Relaxed surfaces of La3BiTe2 (P-3m1)

Miller indices refer to the conventional cell with roughly a = 4.6 Å, c = 22.5 Å. A slab's termination, or an adsorbate's site, needn't be the most stable one. Unless it was free, the lattice is the bulk crystal's, which may come from another functional.

A (01-14) slab (8 Bi, 24 La and 16 Te atoms), relaxed in r2SCAN+rVV10:
48
Lattice="4.6214 0 0 0 27.569 0 0 0 25.52" pbc="T T F"
Te 0 13.745 7.626
Te 0 18.259 7.64
Bi 0 0.043 7.682
Te 0 9.255 7.731
Bi 0 22.866 7.676
Te 0 4.714 7.762
La 2.311 25.247 7.908
La 2.311 2.333 7.986
La 2.311 20.579 7.998
La 2.311 15.988 8.15
La 2.311 7.013 8.177
La 2.311 11.515 8.185
La 0 13.808 10.935
La 0 18.248 10.946
La 0 22.903 11.033
La 0 -0.001 11.083
La 0 4.7 11.124
La 0 9.269 11.059
Bi 2.311 25.221 11.105
Bi 2.311 2.36 11.155
Te 2.311 20.576 11.154
Te 2.311 6.988 11.287
Te 2.311 11.536 11.322
Te 2.311 16.039 11.302
Te 0 13.854 14.218
Te 0 18.358 14.198
Te 0 22.905 14.233
La 2.311 2.325 14.437
Bi 0 4.672 14.415
Te 0 9.317 14.366
La 2.311 25.193 14.396
Bi 0 27.533 14.365
La 2.311 6.99 14.487
La 2.311 20.624 14.461
La 2.311 11.645 14.574
La 2.311 16.085 14.585
La 0 18.378 17.335
La 0 22.88 17.343
La 0 13.905 17.37
La 0 9.314 17.522
La 0 27.56 17.534
La 0 4.646 17.612
Bi 2.311 2.281 17.838
Bi 2.311 7.027 17.845
Te 2.311 20.638 17.789
Te 2.311 25.179 17.758
Te 2.311 11.634 17.88
Te 2.311 16.148 17.894

A (01-13) slab (12 Bi, 36 La and 24 Te atoms), relaxed in r2SCAN+rVV10 with the first 26 atoms held:
72
Lattice="9.2429 0 0 -2.3107 25.4543 0 0 0 26.2271" pbc="T T F"
Te 2.311 16.651 11.349
Te 6.932 16.651 11.349
La 0 18.945 11.635
La 4.621 18.945 11.635
Bi 2.311 21.235 11.923
Bi 6.932 21.235 11.923
La 0 23.566 12.189
La 4.621 23.566 12.189
Bi 0 0.444 12.454
Bi 4.621 0.444 12.454
La 2.311 2.734 12.742
La 6.932 2.734 12.742
Te 0 5.027 13.028
Te 4.621 5.027 13.028
La 2.311 7.303 13.324
La 6.932 7.303 13.324
Te 0 9.539 13.641
Te 4.621 9.539 13.641
La 2.311 11.783 13.953
La 6.932 11.783 13.953
Te 0 14.028 14.266
Te 4.621 14.028 14.266
La 2.311 16.264 14.582
La 6.932 16.264 14.582
Te 0 18.539 14.878
Te 4.621 18.539 14.878
Te -0.001 14.98 7.863
Bi 4.622 19.362 8.218
La 2.22 17.179 8.28
La 7.022 17.18 8.282
Bi -0.001 19.446 8.291
La 2.335 21.719 8.768
La 6.908 21.719 8.768
Bi 0.001 24.04 8.813
Bi 4.621 24.059 8.816
La 0.006 0.832 9.321
La 4.616 0.832 9.322
Te 2.312 3.193 9.381
Te 6.932 3.19 9.384
Te 2.306 7.698 9.944
Te 6.937 7.697 9.946
La 0 5.418 9.992
La 4.622 5.422 9.994
La 0 9.898 10.612
La 4.621 9.873 10.616
Te 2.332 12.147 10.597
Te 6.911 12.148 10.594
La 0.003 14.352 11.05
La 4.62 14.349 11.202
La 2.313 20.912 15.115
La 6.93 20.91 15.278
Bi 0.017 23.162 15.55
La 0 0.047 15.637
La 4.621 0.053 15.632
Bi 4.604 23.165 15.554
Bi 2.308 2.327 16.121
Bi 6.934 2.328 16.12
La 0 4.607 16.091
La 4.621 4.606 16.091
Te 2.31 6.856 16.691
Te 6.932 6.851 16.694
La -0.008 9.126 16.651
La 4.629 9.123 16.652
Te 6.932 11.298 17.33
La 0.037 13.534 17.283
La 4.582 13.533 17.279
Te 2.31 11.26 17.35
Te 6.931 15.652 17.895
La -0.114 17.9 17.866
La 4.733 17.897 17.871
Te 2.31 15.74 17.987
Te 6.931 20.034 18.473
